Relaxed structures from a DFT study of an O vacancy near the interface of SiO2 on Si(001)

They can include metastable forms and reference structures, such as a clean host or a free molecule. Learned potentials proposed many of the starting structures, and made any amorphous part.

A reaction's end (H8O86Si166), relaxed in r2SCAN:
260
Lattice="12.1738 0 0 0 12.1738 0 -0.3008 0.1299 29.8115" pbc="T T T"
O 0.969 8.328 0.008
O 5.974 6.079 0.096
Si 9.366 11.247 0.129
O 3.815 1.393 0.213
Si 2.462 8.954 0.413
Si 2.266 0.923 0.543
O 10.422 10.087 0.497
Si 4.484 5.557 0.629
Si 11.732 7.677 0.643
Si 7.12 10.572 0.639
Si 5.295 1.926 0.697
Si 11.912 3.915 0.736
Si 7.463 6.628 0.664
Si 9.564 3.289 0.897
O 9.885 0.308 1.022
Si 2.325 10.986 1.693
Si 3.521 7.342 1.827
Si 6.116 0.087 1.93
Si 1.12 2.438 1.95
Si 7.207 8.593 1.938
Si 10.913 9.429 1.941
Si 8.417 4.977 2.033
Si 12.106 5.871 1.995
Si 4.825 3.744 2.067
Si 9.665 1.401 2.225
Si 5.327 8.015 3.246
Si 0.516 10.425 3.178
Si 4.176 11.568 3.156
Si 2.923 3.15 3.316
Si 1.769 6.649 3.268
Si 9.04 9.099 3.344
Si 7.806 0.699 3.441
Si 6.645 4.296 3.411
Si 10.248 5.564 3.394
Si 11.585 1.793 3.455
Si 3.546 1.232 4.569
Si 1.127 8.558 4.556
Si 4.752 9.811 4.638
Si 10.878 3.688 4.702
Si 2.368 4.925 4.729
Si 5.995 6.188 4.65
Si 8.44 10.972 4.68
Si 12.123 12.122 4.734
Si 7.205 2.495 4.793
Si 9.652 7.351 4.773
Si 1.779 0.624 6.027
Si 5.331 1.848 6.029
Si 4.203 5.54 6.048
Si 11.522 7.984 6.033
Si 2.93 9.168 5.986
Si 6.592 10.381 6.023
Si 9.064 3.085 6.088
Si 0.522 4.319 6.056
Si 7.8 6.746 6.074
Si 10.256 11.573 6.061
Si 5.98 0.035 7.391
Si 9.66 1.245 7.416
Si 1.143 2.468 7.381
Si 4.777 3.69 7.393
Si 8.429 4.913 7.428
Si -0.074 6.147 7.404
Si 3.565 7.364 7.39
Si 7.202 8.574 7.423
Si 10.878 9.773 7.432
Si 2.357 10.983 7.393
Si 7.808 0.658 8.755
Si 11.491 1.874 8.755
Si 2.957 3.095 8.753
Si 6.599 4.282 8.773
Si 10.269 5.536 8.764
Si 1.751 6.737 8.763
Si 5.383 7.954 8.78
Si 9.04 9.166 8.786
Si 0.53 10.416 8.772
Si 4.166 11.595 8.765
Si -0.073 0.077 10.136
Si 3.562 1.271 10.115
Si 7.213 2.474 10.148
Si 10.893 3.705 10.124
Si 2.363 4.908 10.132
Si 5.982 6.104 10.14
Si 9.634 7.325 10.146
Si 1.123 8.567 10.102
Si 4.78 9.784 10.128
Si 8.432 11.02 10.118
Si 1.745 0.701 11.505
Si 5.37 1.872 11.503
Si 9.057 3.108 11.483
Si 0.559 4.284 11.5
Si 4.166 5.505 11.531
Si 7.807 6.696 11.514
Si 11.477 7.951 11.465
Si 2.942 9.161 11.458
Si 6.603 10.418 11.474
Si 10.258 11.655 11.474
Si -0.047 6.122 12.814
Si 7.18 8.567 12.794
Si 10.836 9.794 12.777
Si 2.342 11.001 12.773
Si 6.004 0.062 12.862
Si 9.693 1.321 12.861
Si 4.753 3.669 12.916
Si 8.424 4.872 12.915
Si 3.538 7.359 12.853
Si 1.17 2.502 12.952
Si 8.989 9.214 14.117
Si 0.501 10.401 14.086
Si 7.854 0.743 14.193
Si 10.33 5.52 14.171
Si 1.735 6.726 14.237
Si 5.369 7.995 14.178
Si 4.138 11.584 14.157
Si 11.489 1.923 14.297
Si 6.568 4.236 14.294
Si 2.987 3.076 14.398
Si 9.695 7.399 15.409
Si 5.973 6.178 15.502
Si 1.093 8.606 15.485
Si 8.411 11.057 15.476
Si -0.09 12.164 15.511
Si 4.776 9.8 15.566
Si 3.589 1.123 15.667
Si 10.916 3.787 15.678
Si 2.384 4.993 15.727
Si 7.162 2.401 15.753
Si 7.937 6.603 16.676
Si 11.324 8.379 16.779
Si 2.833 9.371 16.836
Si 6.462 10.928 16.78
Si 10.323 11.328 16.81
Si 1.8 0.136 16.893
Si 8.879 3.574 16.9
Si 5.573 1.04 16.99
Si 4.293 5.597 17.024
Si 0.553 4.471 17.135
O 8.27 5.079 17.172
O 10.782 9.823 17.312
O 2.333 10.828 17.365
H 4.751 4.361 17.732
O 7.843 7.642 17.93
H 10.065 12.157 18.016
O 11.636 7.551 18.147
O 0.993 3.272 18.153
O 3.05 8.411 18.168
O 6.895 10.178 18.192
O 1.344 0.803 18.28
O 9.206 3.076 18.43
Si 11.825 6.042 18.678
Si 4.153 7.312 18.656
Si 7.025 8.696 18.832
O 10.361 5.431 19.012
O 5.527 8.107 18.985
Si 4.679 1.291 19.19
O 3.282 2.12 19.192
Si 1.64 2.169 19.155
Si 9.677 4.092 19.611
O 4.426 11.972 19.819
O 0.481 6.157 20.089
O 3.734 6.701 20.137
O 5.662 2.122 20.185
O 7.811 8.819 20.233
H 1.583 4.714 20.346
O 2.117 3.906 20.423
H 3.038 4.172 20.364
O 0.75 1.785 20.468
O 10.795 3.341 20.469
O 8.423 4.585 20.475
H 2.181 10.998 20.532
O 6.108 5.744 20.78
H 2.389 7.952 20.971
Si 3.498 11.373 21.033
O 8.024 1.502 21.116
O 10.57 0.814 21.205
Si 11.542 2.116 21.198
O 8.658 11.152 21.167
Si 4.743 6.363 21.39
Si 6.56 2.033 21.523
Si 7.278 4.917 21.535
Si 0.517 6.917 21.54
O 1.635 8.076 21.556
Si 8.105 9.69 21.563
Si 9.083 0.432 21.703
O 4.211 10.078 21.7
O 11.285 7.598 21.933
O 6.69 3.529 22.132
O 3.365 0.34 22.18
O 5.062 7.689 22.231
O 4.048 5.212 22.284
O 6.724 9.792 22.384
O 9.21 9.018 22.508
O 5.875 1.064 22.637
O 0.819 5.718 22.584
Si 5.228 9.251 22.625
O 11.788 2.63 22.717
O 7.774 5.835 22.774
Si 4.344 1.118 23.195
O 3.907 2.668 23.158
O 9.952 4.531 23.171
Si 10.417 8.193 23.158
O 8.987 0.53 23.319
Si 3.893 4.216 23.558
Si 11.011 3.502 23.832
Si 8.968 5.626 23.848
Si 1.094 5.328 24.122
O 9.787 6.998 24.059
O 2.466 4.509 24.238
O 11.335 9.09 24.157
O 4.951 9.416 24.22
O 11.296 0.227 24.445
Si 9.855 0.939 24.611
O 4.251 0.435 24.668
O -0.086 4.361 24.68
O 5.054 4.503 24.657
O 10.127 2.524 24.764
O 1.705 11.979 24.94
O 1.183 6.679 24.986
O 4.791 7.036 25.148
O 8.415 5.106 25.266
Si 5.424 8.489 25.47
O 7.052 8.479 25.597
Si 0.226 12.133 25.581
Si 3.09 12.26 25.744
Si 11.191 9.338 25.767
O 9.102 0.466 25.936
Si 4.948 5.593 25.851
O 9.593 9.397 26.007
O -0.236 10.709 26.244
Si 1.128 7.359 26.449
O 2.261 8.514 26.509
O 0.318 1.28 26.559
O 11.862 8.101 26.591
Si 8.092 9.253 26.581
O 2.912 1.378 26.718
Si 7.762 5.057 26.738
O 6.289 5.719 26.735
O 3.315 10.991 26.715
O 3.683 5.198 26.755
O 7.486 10.743 26.786
O 4.819 8.956 26.902
O 7.473 3.532 27.175
Si 8.292 12.086 27.193
Si 3.322 9.472 27.261
Si 1.558 1.901 27.45
O 1.386 6.18 27.55
O 1.746 3.523 27.613
O 7.272 1.016 27.771
Si 2.476 4.981 27.797
O 8.733 5.861 27.762
O 8.213 8.47 27.988
Si 7.289 2.504 28.402
O 9.328 11.708 28.374
Si 8.746 7.151 28.781
O 3.012 9.393 28.85
O 1.276 1.189 28.881
H -0.16 4.293 29.14
O 5.892 2.61 29.235
H 6.042 10.485 29.2
O 3.155 5.16 29.262
O 10.272 7.415 29.329
O 8.56 2.793 29.352

A reaction's end (H8O86Si166), relaxed in r2SCAN:
260
Lattice="12.1738 0 0 0 12.1738 0 -0.3008 0.1299 29.8115" pbc="T T T"
O 5.986 6.035 0.107
Si 9.353 11.246 0.098
O 3.811 1.367 0.207
Si 2.463 8.944 0.383
O 10.415 10.08 0.443
Si 2.256 0.916 0.522
Si 4.494 5.528 0.638
Si 11.722 7.67 0.597
Si 7.114 10.545 0.622
Si 5.28 1.903 0.714
Si 11.909 3.888 0.717
Si 7.47 6.578 0.684
Si 9.565 3.262 0.888
O 9.886 0.283 1.014
Si 2.32 10.969 1.661
Si 3.522 7.326 1.8
Si 6.115 0.056 1.921
Si 1.116 2.417 1.94
Si 12.102 5.858 1.949
Si 7.211 8.564 1.92
Si 10.907 9.421 1.891
Si 8.42 4.932 2.042
Si 4.816 3.717 2.079
Si 9.666 1.375 2.216
Si 0.515 10.396 3.142
Si 4.173 11.536 3.131
Si 1.767 6.621 3.232
Si 5.33 7.985 3.222
Si 2.915 3.118 3.313
Si 9.05 9.07 3.31
Si 7.81 0.662 3.425
Si 11.589 1.759 3.441
Si 6.646 4.252 3.408
Si 10.263 5.531 3.372
Si 3.55 1.193 4.548
Si 1.13 8.526 4.52
Si 5.999 6.154 4.623
Si 4.756 9.777 4.61
Si 10.892 3.656 4.681
Si 2.367 4.902 4.706
Si 9.665 7.32 4.741
Si 8.452 10.933 4.652
Si -0.04 12.083 4.708
Si 7.213 2.451 4.781
Si 1.791 0.577 6.003
Si 5.338 1.802 6.004
Si 0.535 4.279 6.037
Si 4.211 5.505 6.019
Si 7.812 6.703 6.034
Si 11.536 7.94 6.003
Si 2.937 9.126 5.953
Si 6.603 10.336 5.987
Si 10.271 11.524 6.03
Si 9.079 3.041 6.06
Si 9.681 1.195 7.378
Si 1.162 2.424 7.352
Si 4.789 3.65 7.356
Si 8.445 4.871 7.389
Si -0.058 6.105 7.379
Si 3.577 7.326 7.362
Si 7.213 8.523 7.38
Si 10.892 9.724 7.4
Si 2.373 10.935 7.364
Si 5.997 12.16 7.354
Si 7.83 0.601 8.709
Si 11.511 1.818 8.717
Si 2.981 3.045 8.72
Si 6.617 4.235 8.729
Si 10.284 5.483 8.729
Si 1.772 6.687 8.736
Si 5.402 7.907 8.747
Si 9.049 9.1 8.739
Si 0.548 10.359 8.737
Si 4.193 11.538 8.73
Si 3.598 1.216 10.071
Si 7.24 2.42 10.091
Si 10.911 3.646 10.08
Si 2.397 4.856 10.1
Si 6.005 6.055 10.098
Si 9.651 7.268 10.108
Si 1.148 8.516 10.073
Si 4.811 9.735 10.103
Si 8.437 10.948 10.061
Si -0.055 12.192 10.093
Si 1.78 0.631 11.442
Si 9.074 3.046 11.434
Si 0.583 4.22 11.445
Si 11.498 7.891 11.423
Si 2.978 9.097 11.424
Si 10.262 11.566 11.4
Si 5.418 1.809 11.454
Si 4.21 5.442 11.5
Si 7.828 6.64 11.475
Si 6.633 10.366 11.459
Si 10.855 9.733 12.732
Si 2.379 10.943 12.728
Si 9.667 1.211 12.767
Si -0.016 6.058 12.756
Si 3.586 7.298 12.82
Si 7.221 8.508 12.768
Si 6.038 12.194 12.848
Si 1.204 2.426 12.871
Si 4.828 3.597 12.87
Si 8.45 4.814 12.868
Si 0.542 10.312 14.021
Si 11.489 1.766 14.124
Si 10.363 5.452 14.106
Si 9.027 9.156 14.098
Si 4.168 11.524 14.126
Si 7.876 0.706 14.209
Si 1.777 6.633 14.173
Si 5.417 7.935 14.156
Si 3.045 2.987 14.297
Si 6.627 4.178 14.289
Si 9.769 7.34 15.377
Si 1.15 8.518 15.409
Si -0.082 12.078 15.422
Si 10.91 3.587 15.458
Si 6.028 6.122 15.49
Si 4.828 9.753 15.536
Si 8.419 10.998 15.47
Si 3.603 1.069 15.628
Si 2.47 4.874 15.613
Si 7.22 2.378 15.817
Si 8.002 6.598 16.647
Si 11.413 8.32 16.739
Si 0.564 4.208 16.787
Si 2.876 9.303 16.763
Si 6.473 10.899 16.802
Si 10.356 11.261 16.759
Si 1.793 12.221 16.813
Si 9.015 3.588 16.904
Si 5.55 1.028 17.006
Si 4.32 5.536 16.98
H -0.154 5.447 17.148
O 8.438 5.105 17.16
O 10.836 9.764 17.247
O 2.338 10.751 17.281
H 4.789 4.309 17.695
O 7.902 7.645 17.898
O 0.854 3.163 18.02
H 10.138 12.101 17.967
O 11.817 7.573 18.107
O 3.105 8.381 18.109
O 6.899 10.149 18.219
O 1.3 0.638 18.254
O 9.56 3.28 18.42
Si 4.178 7.264 18.607
O 1.451 5.628 18.758
Si 7.058 8.653 18.832
O 5.567 8.037 18.949
Si 1.514 2.055 18.986
Si 0.068 6.426 19.135
Si 4.548 1.363 19.18
O 3.134 2.224 19.179
O 10.933 5.488 19.328
H 2.122 5.741 19.447
Si 9.901 4.29 19.659
O 4.246 12.035 19.788
O 3.746 6.634 20.07
O 5.569 2.135 20.183
O 7.846 8.762 20.243
O 8.55 4.899 20.303
O 0.735 2.017 20.413
O 0.575 7.192 20.45
H 2.015 11.139 20.628
O 10.626 3.36 20.723
O 6.137 5.769 20.758
O 7.968 1.336 20.987
Si 3.381 11.454 21.051
O 10.616 0.808 21.17
Si 11.527 2.157 21.246
O 8.802 11.061 21.162
Si 4.748 6.367 21.34
Si 6.582 2.032 21.443
Si 7.394 4.997 21.419
Si 9.115 0.393 21.637
Si 8.041 9.693 21.558
O 3.994 10.095 21.704
O 6.92 3.533 21.935
Si 0.479 7.29 22.033
O 5.054 7.745 22.119
H 1.98 8.966 22.086
O 6.559 9.98 22.131
O 3.36 0.424 22.192
O 4.068 5.255 22.286
O 11.14 7.794 22.253
Si 5.147 9.305 22.525
O 5.876 1.182 22.645
O 1.636 8.251 22.628
O 0.665 5.825 22.711
O 7.839 5.849 22.727
O 8.907 9.011 22.733
O 11.81 2.588 22.786
O 8.991 0.561 23.247
Si 4.345 1.202 23.205
O 3.871 2.738 23.181
O 10.013 4.597 23.27
Si 10.178 8.304 23.419
Si 3.875 4.29 23.567
Si 11.014 3.484 23.887
Si 8.936 5.631 23.898
O 4.988 9.453 24.138
O 2.452 4.616 24.233
Si 1.031 5.349 24.212
O 9.634 7.039 24.28
O 11.094 9.249 24.366
O 11.242 0.213 24.493
Si 9.797 0.927 24.592
O 4.224 0.484 24.662
O 5.027 4.542 24.684
O 10.074 2.51 24.769
O -0.057 4.277 24.763
O 1.658 12.017 24.965
O 1.041 6.663 25.128
O 4.805 7.082 25.087
O 8.287 5.034 25.243
Si 5.425 8.539 25.41
O 7.049 8.535 25.603
Si 0.187 12.189 25.63
Si 3.061 0.135 25.741
Si 4.917 5.664 25.848
O 8.972 0.427 25.866
Si 11.119 9.446 25.979
O 9.544 9.481 26.316
O -0.264 10.811 26.393
Si 1.079 7.415 26.548
O 2.231 8.551 26.498
O 0.289 1.373 26.552
O 2.889 1.433 26.704
Si 7.695 5.081 26.738
O 3.625 5.328 26.74
O 11.839 8.194 26.73
Si 7.995 9.28 26.699
O 3.29 11.039 26.712
O 6.239 5.782 26.757
O 4.794 9.006 26.831
O 7.367 10.764 26.876
O 7.393 3.577 27.218
Si 3.305 9.509 27.233
Si 8.218 12.105 27.187
Si 1.542 1.969 27.44
O 1.733 3.59 27.593
O 8.713 5.894 27.709
O 1.373 6.261 27.672
O 7.219 1.053 27.755
Si 2.461 5.042 27.817
O 8.034 8.444 28.08
O 9.29 11.76 28.349
Si 7.255 2.522 28.42
Si 8.707 7.134 28.788
O 3.021 9.399 28.826
O 1.269 1.238 28.863
H -0.17 4.239 29.116
H 6.012 10.463 29.2
O 5.877 2.619 29.273
O 8.555 2.776 29.341
O 3.182 5.125 29.265
O 10.246 7.43 29.287
O 0.666 8.453 29.787

A reaction's end (H8O86Si166), relaxed in HSE06:
260
Lattice="12.1738 0 0 0 12.1738 0 -0.3008 0.1299 29.8115" pbc="T T T"
O 0.966 8.332 0.042
O 5.979 6.091 0.124
Si 9.373 11.26 0.154
O 3.821 1.382 0.254
Si 2.458 8.958 0.431
O 10.433 10.112 0.535
Si 2.271 0.922 0.573
Si 4.489 5.564 0.637
Si 5.302 1.921 0.72
Si 7.466 6.637 0.687
Si 11.727 7.684 0.667
Si 7.13 10.577 0.667
Si 11.911 3.918 0.773
Si 9.565 3.301 0.934
O 9.872 0.331 1.037
Si 2.326 10.986 1.717
Si 3.521 7.345 1.839
Si 6.119 0.086 1.958
Si 1.121 2.44 1.975
Si 12.104 5.879 2.019
Si 7.209 8.599 1.962
Si 10.915 9.436 1.967
Si 4.826 3.749 2.074
Si 8.418 4.989 2.061
Si 9.662 1.41 2.25
Si 0.521 10.425 3.201
Si 4.177 11.568 3.174
Si 2.926 3.155 3.329
Si 1.771 6.653 3.283
Si 5.325 8.018 3.26
Si 6.642 4.301 3.424
Si 10.248 5.571 3.416
Si 9.041 9.101 3.365
Si 7.806 0.7 3.464
Si 11.587 1.792 3.473
Si 3.547 1.235 4.578
Si 1.131 8.559 4.571
Si 10.878 3.69 4.712
Si 2.369 4.928 4.74
Si 5.993 6.192 4.66
Si 4.752 9.812 4.652
Si 8.441 10.973 4.697
Si 7.202 2.5 4.806
Si 9.653 7.355 4.792
Si 12.123 12.122 4.75
Si 1.78 0.627 6.034
Si 5.329 1.851 6.036
Si 11.525 7.987 6.044
Si 2.931 9.17 5.998
Si 6.591 10.382 6.033
Si 9.064 3.089 6.094
Si 0.523 4.321 6.062
Si 4.204 5.544 6.056
Si 7.797 6.749 6.082
Si 10.256 11.574 6.073
Si 5.979 0.038 7.394
Si 9.658 1.249 7.419
Si 1.142 2.471 7.383
Si 4.776 3.692 7.396
Si 8.428 4.916 7.431
Si -0.074 6.149 7.407
Si 3.565 7.365 7.396
Si 7.201 8.575 7.429
Si 10.878 9.775 7.439
Si 2.356 10.986 7.397
Si 7.806 0.661 8.753
Si 11.489 1.877 8.754
Si 2.956 3.097 8.752
Si 6.599 4.284 8.772
Si 10.269 5.539 8.763
Si 1.75 6.738 8.764
Si 5.382 7.955 8.782
Si 9.039 9.167 8.787
Si 0.529 10.42 8.773
Si 4.165 11.598 8.765
Si -0.076 0.082 10.131
Si 3.56 1.273 10.111
Si 7.211 2.476 10.143
Si 10.891 3.708 10.119
Si 2.361 4.909 10.127
Si 5.981 6.105 10.136
Si 9.632 7.325 10.143
Si 1.121 8.569 10.096
Si 4.777 9.786 10.123
Si 8.431 11.023 10.112
Si 2.94 9.162 11.447
Si 1.741 0.706 11.496
Si 5.369 1.875 11.494
Si 9.056 3.11 11.474
Si 0.557 4.284 11.492
Si 4.165 5.505 11.522
Si 7.806 6.695 11.506
Si 11.476 7.953 11.457
Si 6.601 10.422 11.463
Si 10.256 11.66 11.466
Si 6.004 0.065 12.848
Si -0.049 6.123 12.801
Si 3.535 7.36 12.838
Si 7.178 8.57 12.775
Si 10.835 9.798 12.762
Si 2.338 11.003 12.757
Si 9.69 1.324 12.851
Si 1.167 2.504 12.942
Si 4.749 3.671 12.903
Si 8.42 4.87 12.904
Si 8.985 9.219 14.093
Si 0.5 10.402 14.069
Si 4.136 11.589 14.131
Si 7.85 0.749 14.18
Si 10.329 5.518 14.153
Si 1.732 6.727 14.219
Si 5.367 7.998 14.153
Si 11.486 1.922 14.284
Si 6.562 4.235 14.279
Si 2.984 3.079 14.382
Si 9.692 7.403 15.377
Si 5.968 6.182 15.476
Si 1.093 8.606 15.464
Si 4.773 9.806 15.532
Si 8.41 11.06 15.454
Si -0.092 12.162 15.493
Si 3.586 1.122 15.641
Si 7.149 2.402 15.739
Si 10.911 3.786 15.662
Si 2.38 4.996 15.708
Si 7.934 6.609 16.642
Si 6.455 10.932 16.745
Si 11.32 8.373 16.75
Si 2.838 9.375 16.808
Si 10.324 11.32 16.789
Si 1.802 0.135 16.868
Si 8.867 3.58 16.877
Si 5.558 1.033 16.974
Si 4.292 5.598 16.997
Si 0.551 4.464 17.116
O 8.267 5.087 17.133
O 10.781 9.815 17.283
O 2.337 10.828 17.332
H 4.754 4.361 17.694
O 7.847 7.654 17.891
H 10.067 12.142 17.998
O 1.001 3.263 18.12
O 11.623 7.53 18.108
O 3.071 8.411 18.131
O 6.88 10.177 18.154
O 1.361 0.807 18.252
O 9.174 3.083 18.408
Si 4.164 7.312 18.628
Si 11.814 6.032 18.657
Si 7.029 8.702 18.797
O 10.359 5.411 18.994
O 5.541 8.097 18.957
Si 1.64 2.169 19.137
Si 4.665 1.267 19.189
O 3.28 2.112 19.204
Si 9.662 4.082 19.593
O 4.398 11.956 19.826
O 0.462 6.16 20.07
O 3.745 6.71 20.111
O 5.673 2.073 20.174
O 7.822 8.838 20.191
H 1.555 4.721 20.304
O 0.728 1.764 20.431
O 10.768 3.307 20.439
O 2.057 3.897 20.379
O 8.424 4.588 20.471
H 2.966 4.117 20.59
H 2.163 10.989 20.574
O 6.121 5.763 20.784
H 2.373 7.966 20.919
O 8.024 1.49 21.144
Si 3.488 11.364 21.055
O 10.564 0.794 21.208
Si 11.53 2.098 21.173
O 8.642 11.146 21.193
Si 4.737 6.355 21.367
Si 6.554 2.018 21.521
Si 7.278 4.911 21.529
Si 0.51 6.94 21.509
O 1.609 8.112 21.482
Si 8.097 9.673 21.545
Si 9.083 0.42 21.724
O 4.205 10.071 21.718
O 11.282 7.604 21.927
O 6.672 3.524 22.099
O 3.372 0.331 22.202
O 4.04 5.166 22.22
O 5.012 7.664 22.247
O 6.714 9.735 22.358
O 9.2 8.996 22.484
O 0.851 5.76 22.561
Si 5.215 9.224 22.629
O 5.869 1.074 22.653
O 11.782 2.627 22.684
O 7.769 5.8 22.787
Si 10.406 8.187 23.148
Si 4.343 1.118 23.214
O 3.897 2.665 23.174
O 9.954 4.523 23.171
O 9.008 0.525 23.339
Si 3.9 4.22 23.537
Si 11.026 3.499 23.81
Si 8.97 5.61 23.852
O 9.778 6.988 24.041
Si 1.108 5.351 24.094
O 2.481 4.539 24.211
O 11.31 9.085 24.155
O 4.966 9.401 24.225
O 11.312 0.232 24.466
Si 9.875 0.944 24.626
O -0.063 4.368 24.633
O 5.062 4.535 24.618
O 4.25 0.445 24.69
O 10.159 2.526 24.759
O 1.192 6.688 24.976
O 1.711 11.982 24.961
O 4.786 7.045 25.189
O 8.44 5.1 25.282
Si 5.425 8.496 25.493
O 7.049 8.494 25.632
Si 0.235 12.124 25.603
Si 4.954 5.586 25.847
Si 11.191 9.325 25.766
Si 3.093 12.265 25.766
O 9.124 0.485 25.957
O 9.599 9.379 26.029
O -0.233 10.694 26.241
Si 1.142 7.356 26.441
O 2.264 8.515 26.521
O 0.329 1.258 26.595
O 11.874 8.091 26.579
Si 8.1 9.261 26.606
O 2.916 1.377 26.741
O 3.703 5.148 26.748
Si 7.775 5.056 26.748
O 6.298 5.701 26.719
O 3.307 10.996 26.735
O 7.514 10.758 26.802
O 4.813 8.977 26.915
O 7.488 3.539 27.204
Si 8.317 12.099 27.213
Si 3.315 9.478 27.278
Si 1.565 1.895 27.477
O 1.412 6.169 27.528
O 1.751 3.518 27.636
O 7.301 1.029 27.791
Si 2.495 4.971 27.795
O 8.726 5.878 27.774
O 8.215 8.481 28.013
Si 7.301 2.512 28.43
O 9.34 11.714 28.4
Si 8.746 7.159 28.799
O 1.288 1.194 28.911
O 2.999 9.397 28.863
H -0.167 4.29 29.176
H 6.051 10.492 29.231
O 5.903 2.593 29.259
O 3.174 5.178 29.255
O 8.559 2.819 29.386
O 10.266 7.422 29.356
